Relaxed point defects in LuAlO3 (Ia-3)

Each is one defect in a periodic cell, named by the atoms that it adds and removes. Nearby atoms may have rearranged, and its site needn't be the most stable one. Unless it was free, the lattice is the bulk crystal's, which may come from another functional.

One Lu vacancy (Al16Lu15O48, net moment 3 μB), relaxed in r2SCAN:
79
Lattice="6.0777 6.0777 -6.0777 6.0777 6.0777 6.0777 6.0777 -6.0777 6.0777" pbc="T T T"
O 7.068 3.666 -3.37
Lu 9.06 3.148 -3.062
Lu 9.06 9.008 -3.016
O 9.689 4.983 -2.151
O 5.613 5.378 -1.715
Lu 6.099 3.012 -1.486
O 8.361 2.671 -1.068
O 3.819 3.42 -1.056
O 9.873 8.711 -1.054
O 7.869 6.421 -0.419
O 11.567 4.29 -0.348
Lu 2.989 1.459 0.003
Al 9.123 1.487 -0.012
Lu 9.067 4.619 -0.003
Al 6.107 6.094 0.05
Al 9.118 7.558 0.043
O 5.49 1.788 0.348
O 11.535 10.335 0.343
O 1.791 -0.343 0.419
O 6.677 4.246 0.376
O 7.914 0.346 0.607
O 10.355 6.425 0.623
O 9.897 2.658 1.056
Al 6.048 3.024 1.49
Lu 12.177 3.065 1.486
Al 12.112 9.089 1.474
O 11.69 0.7 1.715
O 5.769 -0.632 1.816
O 12.522 5.466 1.815
O 3.611 1.095 2.151
O 9.538 -1.065 2.281
O 8.722 5.011 2.281
O 11.034 8.309 2.64
O 7.137 2.265 2.653
O 4.968 3.777 2.664
Al 4.641 0 3.039
Lu 7.587 0 3.039
Al 10.728 0 3.039
Lu 9.106 3.034 3.02
Al 7.544 6.078 3.039
Lu 10.667 6.078 3.039
Al 13.652 6.078 3.039
Lu 9.106 -3.034 3.057
O 7.137 -2.265 3.424
O 13.145 2.412 3.37
O 11.034 3.847 3.438
O 9.538 1.065 3.797
O 14.834 4.993 3.795
O 8.722 7.144 3.797
O 6.4 5.444 4.233
O 5.769 0.632 4.261
O 12.522 6.689 4.263
Al 6.048 -3.024 4.587
Lu 6.066 3.017 4.588
Al 12.112 3.066 4.603
O 8.351 3.386 4.999
O 7.914 -0.346 5.471
O 10.355 5.73 5.455
O 16.432 6.428 5.472
O 6.677 -4.246 5.702
O 11.535 1.82 5.735
O 12.761 4.272 5.728
Al 9.118 4.597 6.035
Al 6.107 6.061 6.028
Al 9.123 -1.487 6.09
Al 6.084 0.01 6.079
Lu 9.12 1.489 6.085
Lu 15.198 4.588 6.071
Al 12.162 6.068 6.076
O 6.683 1.805 6.427
O 10.354 -0.35 6.684
O 8.361 -2.671 7.146
O 9.873 3.444 7.132
O 14.429 2.691 7.157
Lu 12.144 3.061 7.568
O 12.478 0.634 7.922
O 8.757 1.085 8.361
Lu 10.645 0 9.117
O 11.046 2.3 9.491
